Relaxed structures from a DFT study of an O vacancy near the interface of amorphous HfO2 on amorphous In3GaZn2O8

They can include metastable forms and reference structures, such as a clean host or a free molecule. Learned potentials proposed many of the starting structures, and made any amorphous part.

A periodic cell (Ga10Hf40In30O159Zn20, charge +2), relaxed in r2SCAN:
259
Lattice="11 0 0 0 11 0 0 0 26.6804" pbc="T T T"
O 7.904 0.96 0.006
O 4.336 5.723 0.348
In 1.719 9.243 0.276
O 5.056 0.004 0.536
Ga 0.835 4.074 0.751
O 3.465 8.248 0.754
O 10.513 5.391 0.938
In 9.624 1.825 0.958
Zn 5.051 1.881 1.058
O 0.402 7.779 1.148
Zn 6.904 7.395 1.44
O 6.974 5.294 1.457
O 7.421 9.631 1.489
O 8.853 7.333 1.618
In 9.615 9.385 1.814
O 0.56 2.609 1.925
O 0.701 10.197 1.938
In 1.866 0.942 1.985
O 1.929 5.022 2.03
In 4.852 9.493 1.97
In 3.654 6.491 2.127
Zn 7.205 0.421 2.212
In 8.864 5.261 2.339
O 3.543 2.164 2.382
Ga 0.723 6.443 2.417
O 9.218 0.403 2.504
Zn 5.893 4.113 2.483
O 6.356 2.254 2.556
O 9.099 3.194 2.779
O 5.383 7.598 2.796
O 3.131 10.413 2.969
Zn 2.996 3.772 3.299
O 2.111 7.304 3.338
O 4.565 5.007 3.524
O 5.806 10.692 3.546
O 10.515 5.878 3.692
In 1.563 9.228 3.739
Zn 4.302 0.899 3.759
O 10.28 9.085 3.933
Zn 7.716 2.386 3.973
In 10.945 3.425 3.954
O 7.896 5.643 4.249
O 0.653 1.31 4.25
In 9.951 0.128 4.531
In 5.789 6.579 4.675
In 9.259 7.37 4.698
O 1.844 3.799 4.865
O 8.018 0.677 5.004
O 7.3 8.084 4.973
In 6.642 9.946 5.326
O 3.536 1.417 5.406
O 7.045 3.086 5.686
O 9.782 3.691 5.66
Ga 8.079 4.646 5.842
O 3.876 6.899 5.77
O 1.873 9.188 5.816
In 1.561 1.442 6.146
In 2.632 5.241 6.144
O 6.319 5.476 6.366
O 4.741 9.725 6.393
O 10.722 0.118 6.55
O 9.954 7.97 6.585
Ga 3.39 8.456 6.59
Ga 4.235 0.464 6.811
Zn 5.472 3.61 6.868
In 7.598 1.445 6.992
Zn 0.328 9.265 6.964
O 7.397 10.371 7.25
O 0.984 5.569 7.347
O 5.527 1.595 7.422
O 3.777 4.243 7.53
O 8.803 5.383 7.471
In 10.534 4.029 7.659
O 2.679 0.431 7.779
O 0.841 2.368 7.925
Ga 9.237 7.099 7.975
O 9.057 2.358 8.107
Zn 6.591 6.008 8.161
O 2.934 8.146 8.441
In 10.359 0.683 8.549
O 6.354 4.049 8.793
Zn 1.516 6.688 8.776
O 7.646 7.581 8.812
O 0.492 9.734 8.94
In 6.927 9.675 9.098
Zn 5.375 1.385 9.413
Zn 2.095 2.145 9.37
O 10.579 7.121 9.382
In 2.627 10.066 9.383
In 4.336 4.514 9.555
O 7.228 1.243 9.74
O 5.41 6.358 9.732
O 8.94 10.116 9.731
O 4.799 10.478 9.656
In 8.025 3.377 9.78
O 10.051 4.294 9.806
O 3.96 2.524 9.898
Ga 10.265 8.901 10.187
O 2.61 5.931 10.25
O 10.414 1.223 10.53
O 2.281 0.601 10.718
In 3.994 7.456 10.657
Ga 9.807 5.931 10.795
O 6.262 8.96 11.016
O 1.63 3.11 11.145
In 7.024 7.05 11.125
O 8.03 5.274 11.194
In 8.486 0.646 11.275
O 9.107 7.725 11.314
O 3.163 9.104 11.514
Ga 4.957 10.192 11.606
In 10.625 3.064 11.674
Zn 0.748 0.37 11.823
O 8.518 2.734 11.803
In 3.531 2.021 11.95
O 0.045 9.495 11.853
O 4.026 4.172 12.03
In 2.032 4.929 12.073
O 5.382 0.932 12.232
O 10.892 5.365 12.179
O 5.234 6.835 12.463
In 1.468 8.426 12.943
Zn 8.079 4.259 12.955
O 8.014 10.568 12.951
O 10.797 1.433 13.15
In 9.161 8.786 13.143
Ga 4.954 5.175 13.235
O 2.262 6.55 13.433
O 2.594 1.022 13.551
O 5.085 9.847 13.569
O 6.378 4.171 13.743
O 1.173 3.912 13.894
O 7.662 7.598 13.915
O 10.716 7.646 13.948
Zn 5.814 8.058 13.959
Hf 6.317 0.415 14.218
O 9.287 4.642 14.388
Hf 0.073 5.68 14.402
Zn 3.369 10.456 14.443
Hf 1.174 2.057 14.698
Zn 9.797 0.705 14.774
O 2.31 8.807 14.795
O 4.308 5.322 14.978
O 5.219 1.951 15.052
O 8.043 0.443 15.347
O 0.493 10.915 15.359
Zn 8.271 6.742 15.521
Hf 3.138 6.982 15.455
O 10.424 2.418 15.674
Hf 5.84 3.924 15.739
O 4.917 7.979 15.664
O 1.511 5.854 15.94
O 5.772 10.733 16.09
O 2.458 2.444 16.206
O 10.015 6.012 16.242
O 7.514 2.829 16.323
Hf 9.274 3.921 16.414
O 6.967 5.471 16.353
O 3.071 10.803 16.351
Hf 1.346 9.749 16.721
Hf 4.341 1.267 16.846
O 7.657 7.977 16.998
Hf 5.814 8.949 17.208
Hf 7.807 0.963 17.312
O 4.699 3.424 17.311
O 2.515 7.845 17.33
O 10.81 8.316 17.394
O 0.105 4.126 17.601
O 9.493 10.713 17.634
Hf 0.628 6.439 17.719
Hf 1.984 3.341 17.92
O 8.62 4.668 18.197
O 5.953 1.294 18.273
O 9.209 2.09 18.275
Hf 7.078 6.038 18.34
Hf 9.033 8.836 18.327
O 5.311 7.395 18.413
O 4.503 9.907 18.527
O 7.225 10.059 18.488
O 1.278 10.691 18.498
O 3.357 1.919 18.667
O 2.171 5.182 18.747
O 0.873 2.15 19.124
Hf 10.465 0.577 19.256
O 5.983 4.833 19.338
Hf 5.242 3.02 19.442
Hf 3.604 8.157 19.39
Hf 10.027 3.693 19.452
O 10.661 5.878 19.521
O 8.338 7.215 19.476
O 1.474 7.72 19.746
O 10.004 9.511 19.989
Hf 5.9 10.71 20.04
Hf 2.497 0.687 20.089
O 6.821 2.434 20.498
O 4.513 1.041 20.716
O 9.811 1.958 20.726
O 8.685 4.523 20.73
Hf 1.516 5.785 20.673
O 3.62 6.587 20.667
O 2.711 9.716 20.734
O 5.082 9.049 20.915
O 0.632 0.197 21.017
O 0.47 4.002 21.05
O 4.294 3.695 21.14
Hf 9.277 6.365 21.156
Hf 0.695 9.085 21.203
O 7.338 10.659 21.38
O 2.295 1.937 21.715
O 0.089 6.989 21.893
Hf 7.483 3.473 22
Hf 0.312 2.15 22.096
O 8.011 7.625 22.101
Hf 4.398 5.495 22.226
O 6.41 5.196 22.4
O 2.257 5.642 22.555
Hf 3.902 9.133 22.601
Hf 4.144 2.15 22.657
Hf 8.194 9.537 22.684
O 1.956 8.567 22.827
O 10.208 9.411 22.804
O 4.191 0.032 23.122
O 8.86 5.379 23.094
O 6.184 2.352 23.259
O 8.883 2.617 23.295
O 4.799 7.367 23.285
O 4.029 4.051 23.627
O 0.597 0.673 23.738
O 0.433 3.252 23.827
Hf 7.255 6.585 23.816
Hf 1.347 6.872 23.846
O 7.267 8.645 24.287
O 8.603 10.924 24.284
O 3.208 1.835 24.568
Hf 9.72 4.205 24.553
Hf 7.505 1.713 24.704
Hf 10.502 10.25 24.705
O 6.125 0.186 24.945
O 10.928 5.908 24.923
O 3.737 9.193 24.872
O 5.751 5.79 25.014
O 2.798 6.3 25.071
Hf 4.119 0.115 25.27
Hf 1.171 1.894 25.279
O 0.579 8.501 25.255
O 8.051 3.506 25.523
O 8.397 6.261 25.519
Hf 3.863 4.304 25.6
Hf 4.48 7.374 25.605
Hf 7.278 9.878 26.088
O 10.838 0.565 26.221
O 10.601 3.125 26.21
O 9.288 9.143 26.238
O 5.312 3.133 26.329
O 2.175 3.503 26.302
Zn 6.764 4.694 26.321
Hf 10.028 7.11 26.367
O 2.377 0.3 26.523
O 6.027 8.287 26.584

A periodic cell (Ga10Hf40In30O159Zn20, charge +2), relaxed in HSE06:
259
Lattice="11 0 0 0 11 0 0 0 26.6804" pbc="T T T"
O 4.338 5.776 0.341
In 1.714 9.233 0.269
O 5.043 0.034 0.537
O 3.473 8.283 0.733
Ga 0.824 4.076 0.756
O 10.505 5.397 0.938
In 9.641 1.821 0.961
Zn 5.062 1.898 1.084
O 0.407 7.785 1.135
O 7.014 5.315 1.444
Zn 6.9 7.401 1.426
O 7.424 9.665 1.474
O 8.854 7.358 1.585
In 9.597 9.406 1.802
In 1.897 0.941 1.89
O 0.585 2.587 1.919
O 0.682 10.219 1.902
O 1.932 5.063 1.977
In 4.848 9.519 1.955
In 3.653 6.531 2.115
Zn 7.198 0.434 2.239
O 3.543 2.16 2.391
Zn 5.91 4.141 2.448
In 8.881 5.284 2.357
Ga 0.722 6.455 2.41
O 9.211 0.421 2.504
O 6.404 2.289 2.539
O 9.141 3.221 2.788
O 5.378 7.632 2.779
O 3.102 10.418 2.914
Zn 2.999 3.809 3.236
O 2.106 7.348 3.295
O 4.581 5.04 3.473
O 5.766 10.713 3.544
O 10.49 5.963 3.678
In 1.519 9.255 3.675
Zn 4.218 0.874 3.787
O 10.241 9.108 3.909
Zn 7.735 2.425 3.979
In 10.956 3.38 3.985
O 0.584 1.317 4.332
O 7.891 5.657 4.258
In 9.907 0.119 4.539
In 5.773 6.593 4.657
In 9.236 7.399 4.693
O 1.832 3.925 4.751
O 7.279 8.107 4.94
O 7.986 0.682 4.999
In 6.602 9.95 5.311
O 3.446 1.369 5.439
O 7.045 3.108 5.699
O 9.771 3.701 5.654
O 3.824 6.914 5.694
O 1.821 9.3 5.733
Ga 8.074 4.668 5.855
In 2.597 5.252 6.115
In 1.498 1.222 6.208
O 4.699 9.73 6.34
O 6.308 5.525 6.36
Ga 3.318 8.481 6.484
O 10.646 0.034 6.575
O 9.932 7.922 6.592
Ga 4.224 0.457 6.824
Zn 5.475 3.637 6.862
In 7.569 1.442 6.977
Zn 0.329 9.199 6.99
O 7.322 10.38 7.24
O 5.505 1.61 7.408
O 0.973 5.491 7.356
O 3.782 4.294 7.484
O 8.796 5.33 7.492
In 10.529 3.967 7.647
O 2.698 0.373 7.838
O 0.808 2.276 7.928
Ga 9.21 7.04 7.976
O 9.032 2.321 8.097
Zn 6.454 6.048 8.174
O 2.747 8.159 8.247
In 10.303 0.629 8.56
Zn 1.517 6.661 8.748
O 6.312 4.112 8.813
O 7.599 7.551 8.793
O 0.473 9.714 8.963
In 6.899 9.643 9.081
Zn 5.346 1.366 9.402
Zn 2.103 2.035 9.353
O 10.541 7.085 9.377
In 2.676 9.94 9.397
In 4.273 4.536 9.505
O 4.857 10.434 9.629
O 7.203 1.302 9.744
O 8.908 10.095 9.702
In 7.991 3.386 9.754
O 10.024 4.254 9.799
O 5.267 6.427 9.819
O 3.946 2.541 9.894
O 2.556 5.834 10.23
Ga 10.243 8.88 10.172
O 10.369 1.158 10.534
O 2.316 0.517 10.706
Ga 9.788 5.897 10.79
In 6.998 7.048 11.014
O 6.421 9.022 11.088
O 1.603 3.016 11.159
O 8.008 5.274 11.183
In 3.871 7.161 11.181
In 8.42 0.626 11.251
O 9.098 7.7 11.301
O 3.245 9.075 11.476
In 10.585 3.002 11.606
Ga 4.995 10.131 11.581
Zn 0.749 0.349 11.786
O 8.499 2.72 11.779
In 3.541 1.975 11.926
O 0.045 9.462 11.851
O 3.995 4.148 12.079
In 1.98 4.829 12.074
O 5.378 0.882 12.224
O 10.861 5.299 12.178
O 5.427 6.742 12.576
Zn 8.023 4.221 12.935
In 1.448 8.399 12.938
O 8.105 10.607 12.986
O 10.839 1.438 13.134
O 2.587 6.651 13.067
In 9.178 8.768 13.103
Ga 4.946 5.095 13.304
O 2.619 1.022 13.552
O 5.121 9.827 13.587
O 6.356 4.078 13.798
O 1.195 3.942 13.925
O 10.745 7.561 13.87
Zn 5.901 8.067 14.004
O 7.752 7.7 14.058
Hf 6.33 0.402 14.233
O 9.211 4.595 14.409
Hf 10.971 5.606 14.383
Zn 3.382 10.44 14.421
Zn 9.797 0.708 14.729
Hf 1.185 2.044 14.682
O 2.315 8.772 14.76
O 4.301 5.314 15.029
O 5.223 1.911 15.093
O 8.051 0.468 15.363
O 0.501 10.905 15.363
Hf 3.183 7.022 15.486
O 10.437 2.418 15.644
Zn 8.27 6.729 15.591
O 4.956 7.981 15.69
Hf 5.835 3.899 15.795
O 1.482 5.951 15.801
O 5.814 10.718 16.12
O 2.453 2.388 16.218
O 10.006 5.964 16.239
O 3.096 10.748 16.338
O 7.496 2.818 16.379
Hf 9.269 3.872 16.439
O 6.945 5.46 16.392
Hf 1.352 9.747 16.727
Hf 4.348 1.218 16.87
O 7.669 7.949 17.07
Hf 5.843 8.943 17.244
Hf 7.815 0.941 17.325
O 4.658 3.387 17.334
O 2.537 7.823 17.315
O 10.825 8.289 17.396
O 0.147 4.123 17.574
Hf 0.639 6.394 17.663
O 9.498 10.7 17.656
Hf 2.027 3.317 17.917
O 9.252 2.098 18.238
O 8.653 4.673 18.203
O 5.964 1.276 18.298
Hf 7.097 6.031 18.369
O 5.332 7.396 18.445
Hf 9.063 8.824 18.358
O 4.522 9.908 18.538
O 7.243 10.051 18.512
O 1.289 10.693 18.493
O 3.37 1.886 18.68
O 2.18 5.19 18.699
O 0.899 2.156 19.126
Hf 10.49 0.584 19.251
O 5.993 4.803 19.318
Hf 10.064 3.699 19.445
Hf 3.642 8.16 19.432
Hf 5.253 2.997 19.465
O 10.696 5.888 19.503
O 8.364 7.208 19.507
O 1.527 7.739 19.773
O 10.033 9.516 20
Hf 2.507 0.693 20.115
Hf 5.909 10.711 20.053
O 6.837 2.433 20.512
Hf 1.545 5.8 20.65
O 4.526 1.046 20.73
O 9.837 1.968 20.705
O 8.71 4.517 20.721
O 3.644 6.554 20.657
O 2.727 9.734 20.759
O 5.079 9.043 20.921
O 0.644 0.208 21.014
O 0.49 4.014 21.036
O 4.317 3.694 21.159
Hf 9.309 6.353 21.16
Hf 0.718 9.091 21.212
O 7.343 10.639 21.386
O 2.308 1.945 21.727
O 0.118 6.992 21.883
Hf 7.499 3.49 22.003
Hf 0.323 2.165 22.092
O 8.052 7.615 22.112
Hf 4.404 5.499 22.247
O 6.421 5.21 22.399
O 2.268 5.65 22.542
Hf 3.91 9.15 22.622
Hf 4.162 2.162 22.672
Hf 8.218 9.528 22.683
O 1.971 8.572 22.835
O 10.232 9.41 22.807
O 4.212 0.049 23.13
O 8.868 5.364 23.077
O 6.204 2.364 23.262
O 8.9 2.623 23.286
O 4.802 7.378 23.278
O 4.042 4.056 23.646
O 0.598 0.691 23.725
O 0.431 3.265 23.824
Hf 7.274 6.586 23.811
Hf 1.356 6.873 23.837
O 7.288 8.644 24.279
O 8.622 10.916 24.268
O 3.215 1.838 24.576
Hf 9.719 4.225 24.563
Hf 7.539 1.71 24.685
Hf 10.521 10.26 24.701
O 10.943 5.918 24.923
O 3.76 9.209 24.855
O 6.144 0.2 24.951
O 5.764 5.815 25.013
O 2.817 6.312 25.055
O 0.593 8.512 25.25
Hf 4.135 0.126 25.272
Hf 1.171 1.917 25.259
O 8.041 3.512 25.493
O 8.429 6.242 25.49
Hf 3.848 4.344 25.614
Hf 4.497 7.396 25.599
Hf 7.303 9.893 26.077
O 10.852 0.587 26.201
O 10.594 3.133 26.214
O 9.308 9.156 26.23
O 2.165 3.514 26.296
Zn 6.766 4.695 26.315
O 5.28 3.2 26.395
Hf 10.033 7.118 26.373
O 2.376 0.283 26.501
O 6.041 8.315 26.57
O 7.945 0.97 26.656

A periodic cell (Ga10Hf40In30O159Zn20), relaxed in HSE06:
259
Lattice="11 0 0 0 11 0 0 0 26.6804" pbc="T T T"
O 4.357 5.768 0.328
In 1.738 9.232 0.258
O 5.068 0.012 0.524
Ga 0.844 4.069 0.743
O 3.494 8.274 0.729
O 10.522 5.388 0.902
In 9.64 1.817 0.953
Zn 5.112 1.876 1.09
O 0.425 7.778 1.113
O 7.037 5.297 1.44
Zn 6.926 7.393 1.431
O 7.445 9.666 1.476
O 8.878 7.353 1.581
In 9.636 9.405 1.79
In 1.929 0.933 1.915
O 0.621 2.582 1.909
O 0.727 10.207 1.893
O 1.965 5.058 1.952
In 4.882 9.506 1.96
In 3.693 6.514 2.115
Zn 7.234 0.392 2.336
In 8.917 5.258 2.334
O 3.585 2.149 2.404
Ga 0.764 6.453 2.388
O 9.248 0.411 2.5
Zn 5.972 4.117 2.485
O 6.447 2.261 2.555
O 9.173 3.194 2.753
O 5.406 7.616 2.782
O 3.142 10.405 2.91
Zn 3.047 3.806 3.253
O 2.142 7.349 3.273
O 4.626 5.03 3.465
O 10.526 5.937 3.631
O 5.8 10.674 3.578
In 1.567 9.25 3.701
Zn 4.259 0.849 3.806
O 10.295 9.113 3.875
Zn 7.804 2.411 4.001
In 0.017 3.338 3.967
O 7.932 5.622 4.231
O 0.672 1.265 4.311
In 9.956 0.112 4.546
In 9.294 7.383 4.634
O 1.857 3.97 4.733
In 5.821 6.58 4.681
O 7.35 8.108 4.862
O 8.034 0.66 5.008
In 6.662 9.922 5.37
O 3.491 1.313 5.456
O 9.833 3.616 5.616
O 7.105 3.094 5.702
O 3.856 6.88 5.729
Ga 8.145 4.645 5.836
O 1.926 9.303 5.752
In 1.557 1.153 6.232
In 2.615 5.222 6.186
O 6.388 5.541 6.376
O 10.267 7.764 6.418
O 4.752 9.7 6.364
O 10.688 0.003 6.562
Ga 3.388 8.448 6.552
Zn 5.568 3.679 6.848
Ga 4.293 0.439 6.863
In 7.597 1.421 7.029
Zn 0.415 9.197 6.989
O 7.3 10.387 7.293
O 5.546 1.626 7.434
O 3.799 4.088 7.379
O 8.938 5.278 7.402
O 1.088 5.416 7.554
In 10.568 3.898 7.675
Ga 9.438 6.985 7.811
O 2.764 0.318 7.863
O 0.857 2.221 7.923
O 9.082 2.304 8.095
Zn 6.605 6.199 8.209
O 7.875 7.673 8.317
O 2.867 8.091 8.342
In 10.316 0.595 8.574
O 6.349 4.287 8.828
Zn 1.457 6.695 8.929
O 0.54 9.693 8.932
In 6.897 9.371 9.075
O 10.522 7.09 9.347
Zn 5.39 1.295 9.434
Zn 2.145 2.046 9.377
In 4.267 4.493 9.409
In 2.741 9.934 9.471
O 5.802 7.395 9.63
O 8.943 10.102 9.646
O 4.941 10.384 9.646
O 7.233 1.442 9.776
In 7.972 3.446 9.814
O 9.971 4.281 9.796
O 4.01 2.499 9.929
Ga 10.267 8.875 10.137
O 10.379 1.154 10.538
In 3.97 7.069 10.519
O 2.331 0.527 10.746
Ga 9.764 5.915 10.808
O 1.873 6.747 10.895
O 1.587 3.138 11.03
In 8.399 0.577 11.22
O 7.956 5.355 11.223
O 9.141 7.723 11.292
O 6.743 9.314 11.292
In 7.037 7.215 11.406
O 3.445 8.969 11.416
In 10.597 3.009 11.614
Ga 5.077 10.09 11.6
Zn 0.735 0.296 11.787
O 8.513 2.727 11.826
O 0.13 9.41 11.792
In 3.549 1.966 11.966
In 1.954 4.898 12.054
O 10.774 5.226 12.214
O 5.41 0.879 12.264
O 3.846 4.043 12.3
O 5.207 6.764 12.489
In 1.585 8.15 12.658
Zn 8.059 4.251 12.949
O 10.878 1.442 13.102
In 9.289 8.784 13.11
O 8.404 10.691 13.085
Ga 4.891 5.115 13.287
O 2.613 1.022 13.583
O 2.213 6.374 13.588
O 5.128 9.835 13.626
O 6.352 4.143 13.777
O 7.674 7.626 13.827
O 1.12 3.869 13.929
O 10.765 7.566 13.869
Zn 5.794 8.035 14.001
Hf 6.271 0.438 14.25
O 9.189 4.728 14.445
Hf 0.091 5.639 14.411
Zn 3.311 10.377 14.367
Zn 9.694 0.69 14.577
O 2.277 8.741 14.641
Hf 1.125 2.01 14.687
O 5.195 1.944 15.091
O 4.339 5.339 15.059
O 7.97 0.5 15.385
Zn 8.27 6.686 15.435
Hf 3.087 6.964 15.446
O 0.405 10.919 15.365
O 10.335 2.413 15.615
O 4.881 7.966 15.684
Hf 5.815 3.928 15.764
O 1.521 5.789 16.012
O 5.725 10.736 16.128
O 2.417 2.39 16.229
O 10.039 6.015 16.263
O 3.037 10.761 16.308
O 7.479 2.853 16.394
Hf 9.256 3.917 16.405
O 6.963 5.476 16.355
Hf 1.309 9.757 16.668
Hf 4.284 1.24 16.842
O 7.642 7.968 16.975
Hf 5.792 8.94 17.196
Hf 7.778 0.978 17.324
O 4.648 3.401 17.321
O 2.458 7.859 17.314
O 10.777 8.324 17.39
O 0.083 4.089 17.61
Hf 0.607 6.448 17.707
O 9.444 10.713 17.658
Hf 1.968 3.34 17.905
O 8.619 4.674 18.207
O 5.92 1.284 18.295
O 9.208 2.083 18.289
Hf 7.079 6.035 18.321
Hf 9.006 8.834 18.312
O 5.295 7.404 18.424
O 4.47 9.904 18.527
O 7.189 10.04 18.493
O 1.247 10.694 18.471
O 3.335 1.916 18.674
O 2.149 5.171 18.766
O 0.872 2.147 19.141
Hf 10.454 0.573 19.241
O 5.967 4.821 19.291
Hf 5.22 3.014 19.427
Hf 10.018 3.684 19.444
Hf 3.588 8.157 19.38
O 10.657 5.875 19.529
O 8.332 7.213 19.471
O 1.466 7.717 19.755
O 9.993 9.503 19.985
Hf 5.871 10.703 20.021
Hf 2.471 0.689 20.077
O 6.8 2.452 20.501
O 4.493 1.041 20.713
O 9.806 1.952 20.725
O 8.679 4.523 20.73
Hf 1.507 5.783 20.663
O 3.606 6.588 20.671
O 2.691 9.718 20.727
O 5.053 9.043 20.904
O 0.62 0.195 21.006
O 4.294 3.701 21.145
O 0.454 4.002 21.056
Hf 9.278 6.36 21.136
Hf 0.682 9.084 21.188
O 7.304 10.64 21.372
O 2.29 1.933 21.712
O 0.085 6.989 21.894
Hf 7.468 3.488 21.992
Hf 0.307 2.155 22.078
O 8.022 7.625 22.096
Hf 4.387 5.501 22.225
O 6.404 5.215 22.39
Hf 4.143 2.151 22.642
O 2.252 5.638 22.552
Hf 3.891 9.139 22.587
Hf 8.194 9.538 22.666
O 1.95 8.569 22.817
O 10.208 9.411 22.796
O 4.202 0.034 23.114
O 8.855 5.377 23.082
O 6.183 2.36 23.258
O 8.877 2.631 23.283
O 4.789 7.379 23.274
O 4.035 4.054 23.633
O 0.594 0.679 23.722
O 0.416 3.249 23.82
Hf 7.268 6.592 23.802
Hf 1.352 6.877 23.831
O 7.28 8.652 24.273
O 8.614 10.924 24.252
O 3.208 1.825 24.55
Hf 9.715 4.22 24.55
Hf 7.529 1.714 24.679
Hf 10.509 10.254 24.688
O 6.14 0.197 24.936
O 10.936 5.917 24.906
O 3.746 9.206 24.855
O 5.764 5.809 25.001
O 2.814 6.318 25.058
O 0.592 8.513 25.242
Hf 4.134 0.122 25.256
Hf 1.17 1.904 25.254
O 8.043 3.515 25.496
O 8.42 6.258 25.49
Hf 3.862 4.338 25.601
Hf 4.499 7.397 25.594
Hf 7.298 9.903 26.084
O 10.854 0.573 26.196
O 10.599 3.122 26.209
O 9.305 9.156 26.222
O 2.172 3.511 26.268
Zn 6.762 4.697 26.313
O 5.284 3.177 26.38
Hf 10.037 7.115 26.362
O 2.391 0.292 26.499
O 7.953 0.968 26.633
O 6.054 8.304 26.573
